Relaxed structures: amorphous Co70B25Hf5

A learned potential made each cell by melting and quenching, and DFT then relaxed it at 0 K.

A cell of the glass, with its volume free (B25Co69Hf5), relaxed in r2SCAN:
99
Lattice="9.9309 0 0 0 9.9309 0 0 0 9.9309" pbc="T T T"
Co 9.09 5.042 0.205
Co 7.585 7.842 0.19
Co 6.572 5.341 0.257
Co 4.895 8.526 0.313
Co 9.129 1.233 0.538
Co 5.306 1.895 0.748
B 3.065 5.497 0.674
B 4.685 6.398 0.676
Co 2.489 9.328 0.705
Co 0.171 9.038 1.047
Co 1.177 6.312 1.066
Co 0.661 3.08 1.212
Co 4.678 4.27 1.184
B 7.288 1.693 1.312
Co 6.764 9.732 1.325
B 9.214 7.158 1.361
B 1.171 0.963 1.501
Co 3.062 1.748 1.562
B 6.506 3.352 1.55
B 7.723 6.223 1.612
Co 5.947 7.212 2.015
Co 3.156 7.363 1.995
Co 4.504 9.842 2.122
Co 2.391 4.265 2.153
Co 8.43 3.172 2.252
Co 9.447 5.322 2.528
Co 8.388 9.128 2.754
Co 9.695 1.277 2.908
Co 6.654 4.916 2.851
Co 0.387 7.561 3.038
Co 4.537 3.32 3.237
Co 4.284 5.707 3.161
B 6.069 8.923 3.155
B 4.421 8.18 3.294
Hf 2.094 9.478 3.42
B 3.9 1.34 3.476
Hf 6.424 1.461 3.496
Co 2.014 2.165 3.525
Co 7.988 7.018 3.543
Co 1.825 5.916 3.605
Co 0.336 3.703 3.984
B 8.248 4.405 4.015
B 8.571 0.452 4.405
Co 5.779 7.255 4.468
Co 4.546 9.747 4.631
Co 2.691 3.999 4.74
Co 8.5 2.399 4.899
Co 3.39 7.42 4.881
B 1.299 7.511 4.922
Co 7.064 9.221 4.879
Co 9.707 5.949 5.018
Co 9.612 8.757 4.98
Co 0.508 1.116 5.134
Co 6.516 3.552 5.093
Co 4.411 2.308 5.308
Co 4.759 5.08 5.351
Co 7.309 5.728 5.357
B 8.686 4.217 5.749
Co 2.065 5.781 6.013
Co 2.422 1.789 6.089
Co 6.11 1.131 6.233
Co 2.083 9.119 6.157
Co 0.736 3.585 6.387
B 5.698 6.686 6.38
B 3.987 0.339 6.526
Co 8.329 0.549 6.518
Co 5.335 8.635 6.565
B 5.582 3.118 6.833
Co 0.517 7.327 6.864
B 9.928 9.258 6.94
Hf 7.868 7.794 6.968
Co 3.472 3.922 7.11
Co 7.735 2.999 7.228
Co 3.894 6.54 7.196
Co 8.998 5.298 7.381
Co 0.492 1.207 7.492
Co 6.317 5.133 7.456
B 2.316 7.569 7.623
B 2.44 0.565 7.686
B 1.969 2.682 7.925
Co 4.05 1.686 8.124
Co 3.745 9.092 8.234
B 8.581 1.549 8.405
Hf 1.528 5.23 8.557
Co 5.744 7.23 8.626
Co 1.304 8.977 8.604
Hf 6.362 0.343 8.715
B 7.773 4.455 8.678
Co 9.861 3.139 8.786
Co 5.593 3.334 8.798
B 7.772 6.212 8.793
Co 8.936 9.525 8.751
Co 4.358 5.223 8.97
Co 9.677 7.209 9.155
Co 1.722 1.366 9.515
Co 3 7.223 9.491
Co 3.049 3.338 9.663
Co 7.622 2.89 9.76
B 4.007 0.536 9.92

A cell of the glass, with its volume free (B25Co71Hf5), relaxed in r2SCAN:
101
Lattice="9.9938 0 0 0 9.9938 0 0 0 9.9938" pbc="T T T"
Co 7.186 3.425 0.005
Co 4.852 2.57 0.118
B 4.787 8.019 0.2
Co 6.823 9.026 0.151
B 8.492 0.037 0.333
B 3.899 4.57 0.301
Co 1.24 2.362 0.849
Co 2.627 8.955 0.942
Co 9.406 3.776 1.147
Co 8.269 7.455 1.139
Co 6.069 6.879 1.229
Co 6.675 1.142 1.303
Co 3.387 1.266 1.512
Co 5.466 4.505 1.537
Co 0.027 8.752 1.5
Co 7.732 5.256 1.63
Co 3.691 6.424 1.619
B 1.388 0.383 1.792
Co 9.268 1.276 1.777
Co 3.207 3.694 2.03
Co 0.005 6.124 2.012
B 5.09 2.475 2.153
Co 7.334 2.983 2.505
B 2.014 5.88 2.506
Hf 5.142 8.834 2.506
Co 7.814 9.348 2.518
Co 1.606 7.838 2.766
Co 1.001 4.164 2.862
B 9.35 2.853 3.06
Co 1.464 1.923 3.159
B 3.691 2.041 3.386
B 6.72 4.725 3.365
Co 5.151 6.012 3.405
Co 7.251 6.904 3.361
Co 2.864 9.971 3.39
Co 5.791 1.191 3.626
B 3.216 5.134 3.596
Co 0.223 9.883 3.6
Co 8.748 4.857 3.791
Co 5.019 3.613 3.931
Co 9.338 7.689 3.946
Co 8.241 1.177 3.972
Co 3.385 7.396 4.056
B 6.974 9.555 4.394
Co 2.495 3.434 4.741
Co 7.47 3.154 4.907
Hf 1.105 5.841 4.908
Co 9.939 2.861 4.953
B 5.243 7.152 5.115
Co 5.028 9.212 5.063
B 3.085 9.294 5.142
B 8.419 6.34 5.185
Co 1.514 0.954 5.331
Co 6.601 5.412 5.325
Co 1.27 8.526 5.278
Co 4.04 1.476 5.351
Co 4.067 5.315 5.49
Co 7.101 7.948 5.647
Co 8.957 9.609 5.769
B 8.528 1.659 5.89
Co 6.616 0.924 6.067
B 3.782 3.378 6.233
Co 5.731 3.248 6.314
Co 8.824 4.715 6.416
Co 3.369 7.651 6.354
B 0.727 3.778 6.478
Co 9.452 7.257 6.594
Co 2.337 4.777 7.039
B 7.585 6.404 6.969
Co 3.04 9.901 6.994
Co 0.023 1.635 7.15
Co 2.293 2.351 7.15
Co 5.369 6.574 7.097
B 0.501 5.425 7.316
Co 0.743 9.377 7.437
Co 7.873 2.756 7.51
B 7.972 8.183 7.503
Co 1.496 7.07 7.739
Hf 5.572 9.092 7.694
Co 4.528 1.688 7.806
B 3.443 6.281 7.832
Co 6.694 4.852 7.944
Co 8.378 0.1 8.107
Co 4.33 4.231 8.064
B 6.001 3.02 8.353
Co 0.485 3.719 8.494
Co 3.373 8.114 8.818
B 1.102 1.883 8.853
Co 6.955 7.111 8.879
Co 6.625 1.235 8.989
Co 2.711 0.681 9.107
Hf 8.847 5.511 9.12
Co 9.351 8.148 9.095
B 1.434 8.433 9.276
Co 2.71 3.202 9.394
Co 4.745 6.129 9.405
Co 9.037 2.054 9.481
Co 0.54 0.187 9.814
B 6.539 5.329 9.936
Hf 1.801 5.771 9.914
Co 4.739 0.081 9.966

A cell of the glass, with its volume free (B25Co69Hf5), relaxed in r2SCAN:
99
Lattice="9.9309 0 0 0 9.9309 0 0 0 9.9309" pbc="T T T"
Co 4.926 6.347 0.078
Co 1.239 4.046 0.197
Co 3.585 4.423 0.336
B 9.164 7.385 0.338
B 6.918 0.452 0.374
Co 2.952 2.216 0.36
B 7.865 4.314 0.382
Co 1.252 7.788 0.42
B 4.94 2.513 0.558
Co 5.921 4.25 0.636
Co 1.79 0.222 0.755
Co 8.866 1.349 0.856
Co 7.44 6.244 0.963
Co 7.876 8.758 0.96
B 0.944 2.287 1.177
Co 2.935 6.461 1.533
Co 0.274 5.944 1.631
Co 4.176 0.426 1.715
Co 9.312 3.716 1.663
B 6.158 9.545 1.721
Co 6.369 1.734 1.807
B 2.802 8.558 1.804
Co 0.051 9.267 1.844
Co 4.938 7.945 2.184
Co 4.464 3.156 2.408
Co 4.893 5.504 2.448
Co 2.386 1.485 2.636
Co 7.142 4.144 2.587
B 8.176 2.345 2.693
Co 8.017 0.285 2.948
Co 0.128 1.697 2.941
Hf 1.868 4.043 2.9
Co 8.824 7.453 2.869
B 6.924 8.408 2.897
Co 1.375 7.614 2.983
B 8.679 5.337 3.204
Co 5.736 0.128 3.628
Co 6.68 6.549 3.58
Co 3.254 9.126 3.642
B 3.983 4.465 3.999
Co 3.242 6.451 3.985
B 5.632 3.95 4.057
Co 0.239 9.594 4.124
Co 6.797 2.271 4.161
Co 9.228 3.581 4.203
B 2.021 0.488 4.288
Co 0.437 5.837 4.4
Hf 4.067 1.903 4.638
B 8.461 6.469 4.723
B 9.729 7.766 4.671
Co 7.864 8.671 4.89
Co 8.699 1.302 5.013
Co 1.378 2.136 5.015
Co 7.245 4.697 4.958
Hf 5.141 8.13 5.101
B 0.843 4.093 5.344
Co 1.669 7.841 5.362
Co 2.717 4.581 5.543
Co 5.04 5.348 5.549
B 8.048 3.155 5.804
Co 6.334 0.51 6.045
Co 2.536 9.883 6.103
Co 5.886 3.053 6.24
Co 7.156 6.682 6.188
Co 9.101 4.874 6.542
Co 3.394 6.971 6.486
Co 9.447 7.222 6.592
B 4.045 3.615 6.68
B 7.012 8.618 6.845
Co 0.149 2.769 6.86
Hf 9.777 9.846 6.866
B 1.851 1.644 7.044
Co 1.328 5.758 6.981
Co 4.058 1.548 7.131
Co 7.865 1.977 7.239
Co 4.582 9.174 7.625
B 5.982 1.633 7.741
Co 5.586 7.079 7.688
Co 2.403 3.391 7.933
Co 4.032 5.263 7.874
Co 1.874 8.164 7.927
Hf 6.898 4.759 8.071
B 0.601 4.27 8.207
Co 7.249 9.92 8.384
Co 2.622 0.376 8.511
B 3.719 7.259 8.478
Co 7.914 7.615 8.528
Co 4.8 3.156 8.588
B 0.086 7.548 8.574
B 8.826 1.309 8.75
Co 0.852 1.776 9.056
Co 9.001 3.331 9.067
Co 9.457 5.706 9.151
Co 2.158 5.991 9.155
Co 4.966 0.779 9.42
Co 9.702 9.42 9.372
Co 6.912 2.285 9.456
Co 5.863 8.43 9.73
Co 3.533 8.589 9.902

A cell of the glass, with its volume free (B25Co71Hf5), relaxed in r2SCAN:
101
Lattice="10.0229 0 0 0 10.0229 0 0 0 10.0229" pbc="T T T"
Co 5.139 8.435 0.196
Co 8.979 8.497 0.193
Co 5.783 0.787 0.408
Co 3.375 0.485 0.493
Co 1.341 9.181 0.635
Co 8.458 0.782 0.71
Co 5.152 3.227 0.704
B 9.785 5.182 0.789
B 7.08 7.708 0.795
B 3.214 8.481 0.881
B 7.028 4.01 0.983
Co 0.672 1.452 1.104
Co 7.898 5.893 1.055
Co 8.996 3.349 1.322
Co 2.873 2.591 1.518
Co 3.847 6.578 1.497
Co 0.254 7.019 1.487
B 3.803 4.45 1.782
Co 1.601 4.828 1.773
B 4.521 1.42 2.024
Co 6.867 2.249 2.082
Co 7.159 9.464 2.092
Co 5.739 5.01 2.318
Co 5.974 7.266 2.363
Co 4.515 9.385 2.361
Co 9.898 9.455 2.369
Co 2.186 0.376 2.527
Co 2.233 7.919 2.575
Co 9.39 5.137 2.938
Co 8.371 7.565 2.86
B 7.488 5.805 3.063
Co 8.879 1.386 3.166
Co 0.966 2.468 3.178
Co 4.729 3.084 3.214
B 1.15 6.288 3.199
B 2.708 3.619 3.273
Co 3.508 5.535 3.544
B 0.391 7.849 3.465
Co 5.881 0.855 3.688
Co 7.095 4.04 3.899
Co 4.108 7.921 4.124
B 7.338 2.171 4.236
Co 1.288 4.669 4.235
Co 6.392 8.647 4.193
Co 1.603 9.235 4.474
B 5.21 4.634 4.558
Hf 3.314 1.24 4.688
Co 9.245 3.184 4.748
B 8.459 5.198 4.816
Co 6.516 6.326 4.814
Hf 8.938 9.228 4.827
Co 9.762 6.683 4.951
Co 2.053 6.953 4.972
B 1.468 2.955 5.112
Co 3.41 3.778 5.232
Co 0.418 1.299 5.482
Co 5.699 2.607 5.492
Co 4.126 6.133 5.837
Co 5.362 9.992 5.81
B 5.334 7.765 5.894
Co 7.766 1.269 5.966
Co 7.576 4.06 6.3
B 5.108 4.388 6.33
Co 3.4 8.467 6.305
Co 7.158 8.387 6.523
Hf 0.553 4.662 6.699
Co 8.381 6.319 6.723
Co 1.236 9.277 6.744
Co 2.17 2.577 6.903
B 4.186 2.675 6.892
B 9.409 0.332 7.006
Co 3.379 0.592 7.312
Co 6.04 6.081 7.259
B 1.067 1.081 7.391
Co 1.527 7.052 7.379
B 7.328 2.485 7.561
Co 3.38 4.571 7.613
Co 9.297 8.282 7.59
Co 5.73 1.242 7.694
Co 9.348 2.331 7.667
Co 5.281 8.69 7.87
Co 5.758 3.651 8.027
Co 3.755 6.803 8.228
Co 7.728 0.082 8.291
B 1.801 5.496 8.626
Hf 8.233 4.563 8.835
Co 7.336 7.465 8.804
Co 2.85 8.866 8.769
Co 0.074 0.24 8.936
B 4.501 0.203 8.947
Co 3.963 2.325 8.997
B 0.795 8.303 8.967
Co 9.893 6.423 9.086
Co 1.716 1.952 9.168
Co 0.718 3.979 9.508
B 9.476 2.291 9.649
Co 7.29 2.384 9.583
Hf 5.528 5.729 9.821
Co 3.115 4.529 9.905
Co 2.091 6.902 10.009
B 7.045 9.261 9.992
